Relaxed structures from a DFT study of the aqueous cleavage of the Si-N bond of Si(NH2)3-N(SiH3)2 (a cluster model of silicon nitride) by HF with H3PO4; 3 further explicit waters, its parts already together

They can include metastable forms and fragments. Learned potentials proposed many of the starting structures.

The reactants' complex (1 F, 22 H, 4 N, 7 O, 1 P and 3 Si atoms, singlet), relaxed in B3LYP-D4 in a continuum of water:
38
pbc="F F F"
N 1.558 -1.567 -1.528
Si 1.315 -0.265 -0.509
N 0.957 -0.734 1.201
N -0.262 0.486 -0.961
N 2.569 0.868 -0.578
Si 2.949 2.063 0.661
Si 3.516 0.976 -2.069
F -0.586 0.833 2.649
O -1.248 -2.45 1.047
P -2.476 -1.571 1.06
O -2.533 -0.69 2.374
O -3.732 -2.55 1.236
O -2.642 -0.705 -0.168
O -0.947 2.583 0.706
O -3.562 1.847 0.088
O -0.7 -3.489 -1.445
H 0.795 -2.238 -1.69
H 2.469 -2.021 -1.586
H 0.274 -1.536 1.198
H 1.794 -1.051 1.708
H -0.285 0.74 -1.957
H -1.125 -0.093 -0.771
H 2.099 1.791 1.839
H 2.683 3.427 0.151
H 4.38 1.953 1.028
H 4.349 -0.233 -2.255
H 4.386 2.165 -1.906
H 2.625 1.155 -3.237
H 0.465 -0.005 1.808
H -0.444 1.376 -0.409
H -1.744 -0.039 2.498
H -4.598 -2.115 1.149
H -0.813 2.019 1.511
H -1.905 2.48 0.501
H -3.293 0.9 -0.029
H -3.877 2.129 -0.784
H -1.48 -3.296 -1.986
H -0.93 -3.146 -0.546

The products' complex (1 F, 22 H, 4 N, 7 O, 1 P and 3 Si atoms, singlet), relaxed in B3LYP-D4 in a continuum of water:
38
pbc="F F F"
N -0.016 1.295 0.619
Si -0.546 2.587 -0.705
N -1.179 3.967 -1.937
N 1.013 3.274 -0.714
N 1.839 -0.792 -0.768
Si 2.456 -1.683 0.585
Si 2.764 0.005 -1.999
F -1.675 3.144 0.361
O -1.921 -0.846 1.004
P -1.637 -1.784 -0.138
O -0.633 -2.941 0.279
O -1.076 -1.179 -1.396
O -3.044 -2.513 -0.438
O -0.757 -3.84 2.74
O -1.174 -1.287 3.549
O -1.122 1.463 -1.759
H 0.298 1.734 1.489
H -0.778 0.637 0.867
H -2.178 3.851 -2.133
H -0.703 3.933 -2.844
H -0.94 -2.976 3.192
H 1.799 2.898 -0.192
H 1.652 -1.427 1.805
H 2.507 -3.15 0.358
H 3.843 -1.199 0.809
H 1.826 0.697 -2.913
H 3.597 -0.931 -2.806
H 3.686 0.987 -1.375
H -0.733 -3.315 1.211
H -1.061 4.919 -1.574
H -1.53 -4.396 2.922
H 0.759 0.702 0.279
H 0.886 -1.048 -1.07
H -3.013 -3.138 -1.183
H -1.937 -1.114 4.121
H -1.482 -1.073 2.63
H -1.083 0.487 -1.573
H 1.293 4.052 -1.304

An intermediate (1 F, 22 H, 4 N, 7 O, 1 P and 3 Si atoms, singlet), relaxed in B3LYP-D4 in a continuum of water:
38
pbc="F F F"
N -0.166 -0.271 2.405
Si 0.66 0.25 0.727
N 1.578 0.613 -0.95
N 1.416 -1.56 0.607
N 0.065 1.952 0.862
Si 1.002 3.103 1.749
Si -1.423 2.379 0.088
F 2.096 0.624 1.573
O -0.561 -2.491 -1.24
P -1.556 -1.46 -0.742
O -0.758 -0.241 -0.138
O -2.356 -0.815 -1.962
O -2.582 -1.963 0.237
O -0.699 0.305 -3.716
O 1.21 -1.505 -2.967
O -1.315 -2.977 2.404
H -0.99 0.314 2.568
H -0.497 -1.252 2.47
H 1.625 -0.17 -1.622
H 2.538 0.932 -0.79
H 1.419 -2.062 1.499
H -1.763 -0.376 -2.644
H 2.339 3.368 1.153
H 0.281 4.403 1.768
H 1.212 2.713 3.169
H -1.39 2.182 -1.385
H -1.659 3.832 0.307
H -2.615 1.677 0.629
H 2.394 -1.544 0.302
H 0.46 -0.111 3.2
H -1.947 -3.108 3.127
H 1.103 1.373 -1.443
H 0.077 -0.29 -3.568
H -0.441 1.158 -3.333
H 0.574 -1.997 -2.377
H 1.641 -2.164 -3.531
H -1.862 -2.674 1.632
H 0.889 -2.144 -0.066

An intermediate (1 F, 22 H, 4 N, 7 O, 1 P and 3 Si atoms, singlet), relaxed in B3LYP-D4 in a continuum of water:
38
pbc="F F F"
N 1.558 -1.124 -0.467
Si 0.498 -0.358 0.963
N 1.262 1.169 0.665
N -0.844 0.545 2.046
N 1.091 -1.394 2.227
Si 2.427 -0.815 3.186
Si 0.35 -2.951 2.487
F -0.791 -1.023 0.187
O -1.396 1.755 -3.466
P -0.027 1.629 -2.866
O 0.593 0.266 -2.755
O -0.077 2.339 -1.429
O 1.027 2.509 -3.714
O -1.325 -1.769 -2.955
O -2.469 1.964 0.067
O -3.205 0.261 -2.086
H 2.569 -1.031 -0.325
H 1.374 -2.123 -0.592
H 2.214 1.186 0.298
H 1.149 1.929 1.336
H -1.474 1.117 1.448
H -0.457 1.158 2.771
H 2.752 -1.828 4.216
H 2.082 0.468 3.851
H 3.624 -0.574 2.34
H 1.069 -3.65 3.576
H 0.409 -3.773 1.251
H -1.08 -2.801 2.86
H 0.717 3.41 -3.908
H 1.32 -0.657 -1.366
H -4.09 0.325 -2.475
H -1.69 2.263 -0.443
H -2.097 -1.254 -2.649
H 0.487 1.915 -0.711
H -2.882 1.315 -0.543
H -0.597 -1.108 -2.91
H -2.625 0.839 -2.647
H -1.444 -0.129 2.532

An intermediate (1 F, 22 H, 4 N, 7 O, 1 P and 3 Si atoms, singlet), relaxed in B3LYP-D4 in a continuum of water:
38
pbc="F F F"
N 1.288 0.944 -1.08
Si 0.978 -0.033 0.612
N -0.423 1.265 0.982
N 2.517 -1.169 0.144
N 0.725 -0.897 2.18
Si -0.206 -2.355 2.165
Si 1.427 -0.266 3.628
F 2.109 1.044 1.302
O -1.409 1.752 -1.74
P -2.469 0.742 -2.106
O -2.552 -0.379 -0.975
O -1.843 -0.026 -3.402
O -3.853 1.207 -2.405
O 0.493 -1.532 -2.841
O -1.929 4.266 -0.812
O -0.135 -1.046 -0.231
H 0.392 1.286 -1.471
H 1.903 1.753 -0.961
H -1.147 0.845 1.57
H -0.896 1.613 0.133
H 3.017 -1.428 0.999
H 2.24 -2.048 -0.304
H -0.161 -2.94 3.535
H 0.335 -3.4 1.256
H -1.645 -2.161 1.847
H 1.035 1.145 3.888
H 2.915 -0.325 3.641
H 0.958 -1.065 4.79
H -2.827 4.258 -0.45
H -0.07 2.079 1.492
H 0.401 -2.432 -3.187
H 1.702 0.364 -1.816
H -2.482 -0.612 -3.843
H -0.301 -1.051 -3.159
H -1.645 -0.661 -0.628
H -1.791 3.351 -1.156
H 3.211 -0.733 -0.47
H 0.138 -1.355 -1.127

An intermediate (1 F, 22 H, 4 N, 7 O, 1 P and 3 Si atoms, singlet), relaxed in B3LYP-D4 in a continuum of water:
38
pbc="F F F"
N 0.751 0.313 -2.73
Si 0.901 -0.236 -0.873
N 0.433 1.541 -0.333
N 1.576 -1.961 -1.488
N 1.177 -0.734 1.044
Si 0.64 -2.361 1.621
Si 2.786 -0.245 1.715
F 2.531 0.254 -0.913
O -2.939 1.75 2.711
P -2.067 0.632 2.194
O -2.481 0.079 0.827
O -2.269 -0.678 3.168
O -0.566 0.962 2.229
O -3.609 1.621 -1.01
O -1.426 2.267 -2.467
O -0.671 -0.804 -0.899
H 0.004 1.019 -2.838
H 1.612 0.716 -3.114
H 0.005 1.557 0.616
H -0.261 1.956 -0.979
H 0.823 -2.64 -1.646
H 2.08 -1.878 -2.378
H 0.64 -2.326 3.097
H 1.643 -3.337 1.137
H -0.696 -2.674 1.094
H 3.848 -1.034 1.065
H 2.746 -0.587 3.157
H 2.953 1.211 1.563
H -3.223 1.041 -0.291
H 1.237 2.174 -0.313
H -4.264 1.068 -1.461
H 0.483 -0.459 -3.349
H -2.026 -0.494 4.089
H -2.271 2.052 -1.988
H 0.481 -0.093 1.55
H -1.493 3.2 -2.718
H 2.25 -2.405 -0.856
H -1.334 -0.468 -0.233

An intermediate (1 F, 22 H, 4 N, 7 O, 1 P and 3 Si atoms, singlet), relaxed in B3LYP-D4 in a continuum of water:
38
pbc="F F F"
N -0.248 0.896 -0.264
Si -0.035 0 1.239
N 1.075 1.579 1.847
N 1.406 -0.988 1.425
N -1.194 0.191 2.53
Si -2.866 -0.176 2.179
Si -0.806 0.555 4.186
F -0.867 -1.363 0.558
O 1.657 -1.038 -2.974
P 2.702 -0.352 -2.003
O 2.853 -1.302 -0.762
O 2.062 0.989 -1.499
O 3.983 -0.12 -2.709
O -2.176 -0.342 -3.268
O 0.039 0.814 -4.415
O -0.478 -2.105 -2.051
H -0.94 0.506 -0.903
H -0.434 1.896 -0.176
H 1.825 1.766 1.173
H 1.545 1.466 2.751
H 2.105 -0.697 2.109
H 1.202 -1.976 1.585
H -3.227 0.274 0.816
H -3.695 0.571 3.161
H -3.196 -1.616 2.321
H -1.697 -0.22 5.084
H 0.605 0.182 4.456
H -0.968 1.998 4.504
H 2.257 -1.132 0.078
H 0.529 2.445 1.909
H -2.57 0.28 -2.636
H 1.117 0.926 -1.04
H -1.166 -1.52 -2.461
H -1.451 0.162 -3.713
H 0.1 0.68 -5.373
H 0.696 0.198 -4.028
H 0.828 -1.478 -2.545
H -0.573 -1.948 -1.09
